Relaxed structures: Cmc21 Ca3Ti2O7(100) on Cmc21 ZrGeTe4(010)

3 cells of Ca3Ti2O7(100) on 2 of ZrGeTe4(010), with [011] along [100]; the film is strained by +4.3% and −3.5% in the plane and −0.1% along its normal. The learned potential PET-MAD placed the film on the substrate, for up to three pairs of terminations. DFT then relaxed up to 6 Å on each side of the interface, with the rest of the substrate held and the rest of the film rigid, and the same atoms of each slab alone.

The interface (36 Ca, 12 Ge, 84 O, 48 Te, 24 Ti and 12 Zr atoms), relaxed in r2SCAN+rVV10:
216
Lattice="-7.9903 0 0 -3.9951 -11.0912 0 0 0 57.6" pbc="T T F"
Te -7.984 -0.366 7.255
Te -3.989 -0.366 7.255
Te -7.988 -9.011 8.492
Te -3.993 -9.011 8.492
Te -5.997 -3.047 8.849
Te -2.002 -3.047 8.849
Zr -9.986 -11.069 9.375
Zr -5.991 -11.069 9.375
Te -9.989 -6.395 10.494
Te -5.994 -6.395 10.494
Ge -7.992 -3.4 10.61
Ge -3.997 -3.4 10.61
Ge -9.988 -8.96 11.294
Ge -5.993 -8.96 11.294
Te -7.987 -0.834 11.413
Te -3.992 -0.834 11.413
Zr -7.99 -5.539 12.52
Zr -3.995 -5.539 12.52
Te -7.99 -8.571 13.038
Te -3.995 -8.571 13.038
Te -5.993 -3.478 13.37
Te -1.998 -3.478 13.37
Te -9.988 -5.872 14.704
Te -5.993 -5.872 14.704
Te -5.993 -0.327 15.296
Te -1.998 -0.327 15.296
Te -9.988 -9.024 16.63
Te -5.993 -9.024 16.63
Te -7.99 -3.026 16.962
Te -3.995 -3.026 16.962
Zr -7.99 -11.085 17.48
Zr -3.995 -11.085 17.48
Te -7.99 -6.396 18.614
Te -3.995 -6.396 18.614
Ge -5.993 -3.427 18.713
Ge -1.998 -3.427 18.713
Ge -7.99 -8.972 19.415
Ge -3.995 -8.972 19.415
Te -5.993 -0.85 19.514
Te -1.998 -0.85 19.514
Zr -5.993 -5.539 20.647
Zr -1.998 -5.539 20.647
Te -9.988 -8.571 21.166
Te -5.993 -8.571 21.166
Te -7.99 -3.478 21.498
Te -3.995 -3.478 21.498
Te -7.99 -5.872 22.831
Te -3.995 -5.872 22.831
Te -7.99 -0.327 23.424
Te -3.995 -0.327 23.424
Te -7.99 -9.024 24.757
Te -3.995 -9.024 24.757
Te -5.993 -3.026 25.09
Te -1.998 -3.026 25.09
Zr -5.992 -0.007 25.606
Zr -1.997 -0.01 25.61
Te -5.984 -6.46 26.725
Te -9.971 -6.444 26.701
Ge -7.989 -3.44 26.835
Ge -3.998 -3.44 26.832
Ge -9.983 -9 27.559
Ge -5.984 -9.014 27.573
Te -7.983 -0.87 27.637
Te -3.993 -0.871 27.635
Zr -7.988 -5.563 28.732
Zr -3.988 -5.56 28.72
Te -7.99 -8.616 29.339
Te -3.976 -8.61 29.339
Te -2.041 -3.483 29.535
Te -6.017 -3.52 29.59
Te -9.919 -5.912 30.848
Te -5.935 -5.95 30.939
O -5.794 -7.75 33.04
O -5.252 -10.922 33.101
O -9.234 -7.2 33.077
O -5.787 -0.282 33.113
Ca -7.798 -8.96 33.204
O -1.784 -3.915 33.164
O -5.242 -3.38 33.156
Ca -7.751 -1.568 33.228
Ca -3.89 -9.116 33.259
Ca -3.823 -5.164 33.315
Ca -3.867 -1.635 33.314
Ca -7.898 -5.347 33.411
O -5.926 -5.481 34.645
O -7.578 -10.651 34.716
O -9.985 -9.177 34.689
O -3.591 -6.974 34.692
O -7.577 -3.274 34.752
O -2.018 -1.776 34.764
Ti -5.74 -10.993 34.922
Ti -5.737 -7.357 34.945
Ti -9.74 -11.05 34.96
Ti -9.774 -7.31 34.952
Ti -5.735 -3.566 34.957
Ti -1.758 -3.636 35.009
O -5.154 -9.179 35.238
O -7.557 -7.667 35.201
O -7.567 -0.299 35.235
O -9.198 -5.498 35.294
O -3.578 -3.974 35.295
O -5.168 -1.773 35.317
O -9.437 -10.671 36.904
Ca -3.532 -9.368 36.899
Ca -7.588 -9.335 36.895
O -9.948 -7.558 36.884
O -5.453 -7.003 36.874
Ca -7.521 -5.643 36.913
Ca -3.622 -5.636 36.921
O -5.941 -3.873 36.907
O -1.418 -3.289 36.924
Ca -7.576 -1.937 36.916
Ca -3.501 -1.923 36.921
O -1.936 -0.124 36.902
O -5.228 -9.18 38.509
O -7.572 -7.627 38.54
O -9.223 -5.483 38.509
O -3.577 -3.929 38.54
O -5.228 -1.786 38.509
O -7.572 -0.233 38.54
Ti -9.737 -11.055 38.808
Ti -5.735 -10.998 38.841
Ti -5.742 -7.358 38.808
Ti -9.73 -7.301 38.841
Ti -1.747 -3.661 38.808
Ti -5.735 -3.604 38.841
O -7.569 -10.718 39.044
O -3.574 -7.021 39.044
O -7.569 -3.324 39.044
O -9.898 -9.178 39.101
O -5.903 -5.481 39.101
O -1.908 -1.784 39.101
Ca -3.834 -9.07 40.518
Ca -7.829 -5.373 40.518
Ca -3.834 -1.676 40.518
Ca -7.785 -8.99 40.552
Ca -3.79 -5.293 40.552
Ca -7.785 -1.596 40.552
O -5.281 -10.843 40.733
O -5.809 -7.664 40.714
O -9.276 -7.146 40.733
O -1.814 -3.967 40.714
O -5.281 -3.449 40.733
O -5.809 -0.27 40.714
O -3.281 -8.995 42.744
O -7.276 -5.297 42.744
O -3.281 -1.6 42.744
O -7.808 -9.511 42.762
O -3.813 -5.814 42.762
O -7.808 -2.117 42.762
Ca -9.783 -10.839 42.924
Ca -5.787 -7.141 42.924
Ca -1.792 -3.445 42.924
Ca -5.831 -10.919 42.959
Ca -9.826 -7.222 42.959
Ca -5.831 -3.525 42.959
O -11.896 -11.026 44.377
O -5.571 -8.869 44.431
O -7.901 -7.329 44.377
O -9.566 -5.172 44.431
O -3.906 -3.632 44.377
O -5.571 -1.475 44.431
Ti -3.74 -9.15 44.634
Ti -7.735 -5.453 44.634
Ti -3.74 -1.756 44.634
Ti -7.74 -9.208 44.668
Ti -3.745 -5.511 44.668
Ti -7.74 -1.814 44.668
O -9.567 -9.478 44.938
O -5.572 -5.781 44.938
O -1.577 -2.084 44.938
O -7.222 -11.029 44.966
O -3.227 -7.332 44.966
O -7.222 -3.635 44.966
O -3.942 -9.399 46.574
O -7.441 -8.837 46.571
Ca -9.511 -7.484 46.557
Ca -5.613 -7.475 46.561
O -7.937 -5.702 46.574
O -3.446 -5.14 46.571
Ca -5.516 -3.787 46.557
Ca -1.618 -3.778 46.561
O -3.942 -2.005 46.574
O -7.441 -1.443 46.571
Ca -5.613 -0.081 46.561
Ca -1.52 -0.09 46.557
O -7.168 -11.033 48.192
O -9.561 -9.522 48.242
O -3.173 -7.336 48.192
O -5.566 -5.825 48.242
O -7.168 -3.639 48.192
O -1.57 -2.128 48.242
Ti -7.735 -9.202 48.51
Ti -3.752 -9.14 48.535
Ti -3.74 -5.505 48.51
Ti -7.747 -5.443 48.535
Ti -7.735 -1.807 48.51
Ti -3.752 -1.746 48.535
O -5.579 -8.831 48.747
O -9.574 -5.134 48.747
O -5.579 -1.437 48.747
O -11.937 -11.026 48.78
O -7.942 -7.329 48.78
O -3.947 -3.632 48.78
Ca -5.889 -10.938 50.121
Ca -9.884 -7.24 50.121
Ca -5.889 -3.543 50.121
Ca -9.785 -10.776 50.193
Ca -5.79 -7.079 50.193
Ca -1.795 -3.382 50.193
O -7.777 -9.533 50.365
O -3.262 -9.014 50.37
O -3.782 -5.836 50.365
O -7.257 -5.317 50.37
O -7.777 -2.139 50.365
O -3.262 -1.62 50.37

The strained slab of Cmc21 Ca3Ti2O7(100) alone (36 Ca, 84 O and 24 Ti atoms), relaxed in r2SCAN+rVV10:
144
Lattice="-7.9903 0 0 -3.9951 -11.0912 0 0 0 30.72" pbc="T T F"
O -5.258 -10.917 6.726
O -5.791 -7.742 6.731
O -9.25 -7.222 6.726
O -1.796 -4.045 6.731
O -5.255 -3.525 6.726
O -5.794 -0.35 6.731
Ca -7.781 -8.975 6.901
Ca -3.787 -5.278 6.901
Ca -7.786 -1.581 6.901
Ca -3.899 -9.136 6.974
Ca -7.894 -5.439 6.974
Ca -3.899 -1.742 6.974
O -7.586 -10.725 8.348
O -9.962 -9.231 8.319
O -3.59 -7.027 8.349
O -5.967 -5.534 8.32
O -7.585 -3.33 8.348
O -1.971 -1.836 8.319
Ti -5.755 -11.043 8.563
Ti -5.739 -7.404 8.588
Ti -9.749 -7.347 8.562
Ti -1.744 -3.707 8.588
Ti -5.754 -3.649 8.562
Ti -5.741 -0.01 8.587
O -5.172 -9.24 8.907
O -7.565 -7.732 8.864
O -9.167 -5.543 8.907
O -3.57 -4.035 8.864
O -5.172 -1.846 8.907
O -7.567 -0.338 8.864
O -9.436 -10.741 10.523
Ca -7.601 -9.387 10.538
Ca -3.518 -9.398 10.539
O -9.937 -7.606 10.518
O -5.44 -7.043 10.523
Ca -7.513 -5.701 10.539
Ca -3.603 -5.691 10.538
O -5.942 -3.908 10.518
O -1.444 -3.346 10.523
Ca -7.598 -1.994 10.538
Ca -3.518 -2.004 10.539
O -1.948 -0.211 10.518
O -5.23 -9.235 12.132
O -9.225 -5.538 12.132
O -5.23 -1.841 12.132
O -7.574 -7.682 12.163
O -3.578 -3.985 12.163
O -7.574 -0.288 12.163
Ti -5.744 -7.413 12.431
Ti -1.749 -3.716 12.431
Ti -5.744 -0.019 12.431
Ti -5.737 -11.053 12.464
Ti -9.732 -7.356 12.464
Ti -5.737 -3.659 12.464
O -7.571 -10.773 12.666
O -9.9 -9.233 12.723
O -3.576 -7.076 12.666
O -5.905 -5.536 12.723
O -7.571 -3.379 12.666
O -1.91 -1.839 12.723
Ca -3.836 -9.126 14.14
Ca -7.831 -5.428 14.14
Ca -3.836 -1.732 14.14
Ca -7.787 -9.045 14.175
Ca -3.792 -5.348 14.175
Ca -7.787 -1.651 14.175
O -5.811 -7.72 14.337
O -1.816 -4.022 14.337
O -5.811 -0.325 14.337
O -5.282 -10.898 14.356
O -9.277 -7.201 14.356
O -5.282 -3.504 14.356
O -7.81 -9.566 16.385
O -3.283 -9.05 16.367
O -3.815 -5.869 16.385
O -7.278 -5.353 16.367
O -7.81 -2.172 16.385
O -3.283 -1.656 16.367
Ca -9.784 -10.894 16.547
Ca -5.789 -7.197 16.547
Ca -1.794 -3.5 16.547
Ca -5.833 -10.974 16.581
Ca -9.828 -7.277 16.581
Ca -5.833 -3.58 16.581
O -11.898 -11.082 17.999
O -7.903 -7.385 17.999
O -3.908 -3.688 17.999
O -5.573 -8.924 18.053
O -9.568 -5.227 18.053
O -5.573 -1.53 18.053
Ti -7.742 -9.263 18.291
Ti -3.741 -9.205 18.257
Ti -3.747 -5.566 18.291
Ti -7.736 -5.508 18.257
Ti -7.742 -1.869 18.291
Ti -3.741 -1.811 18.257
O -7.224 -11.084 18.589
O -9.569 -9.533 18.561
O -3.229 -7.387 18.589
O -5.574 -5.836 18.561
O -7.224 -3.69 18.589
O -1.579 -2.139 18.561
O -3.944 -9.454 20.196
O -7.443 -8.892 20.194
Ca -9.512 -7.54 20.179
Ca -5.615 -7.53 20.183
O -7.939 -5.757 20.196
O -3.447 -5.195 20.194
Ca -5.517 -3.843 20.179
Ca -1.62 -3.833 20.183
O -3.944 -2.06 20.196
O -7.443 -1.498 20.194
Ca -5.615 -0.136 20.183
Ca -1.522 -0.146 20.179
O -7.17 -11.089 21.814
O -3.175 -7.392 21.814
O -7.17 -3.695 21.814
O -9.562 -9.577 21.864
O -5.567 -5.88 21.864
O -1.572 -2.183 21.864
Ti -7.737 -9.257 22.132
Ti -3.741 -5.56 22.132
Ti -7.737 -1.863 22.132
Ti -3.753 -9.195 22.157
Ti -7.748 -5.498 22.157
Ti -3.753 -1.801 22.157
O -11.939 -11.081 22.403
O -5.581 -8.886 22.369
O -7.944 -7.384 22.403
O -9.576 -5.189 22.369
O -3.948 -3.687 22.403
O -5.581 -1.492 22.369
Ca -5.891 -10.993 23.744
Ca -9.886 -7.296 23.744
Ca -5.891 -3.599 23.744
Ca -9.787 -10.831 23.816
Ca -5.791 -7.134 23.816
Ca -1.796 -3.437 23.816
O -7.779 -9.588 23.988
O -11.254 -9.069 23.992
O -3.784 -5.891 23.988
O -7.259 -5.372 23.992
O -7.779 -2.194 23.988
O -3.264 -1.675 23.992
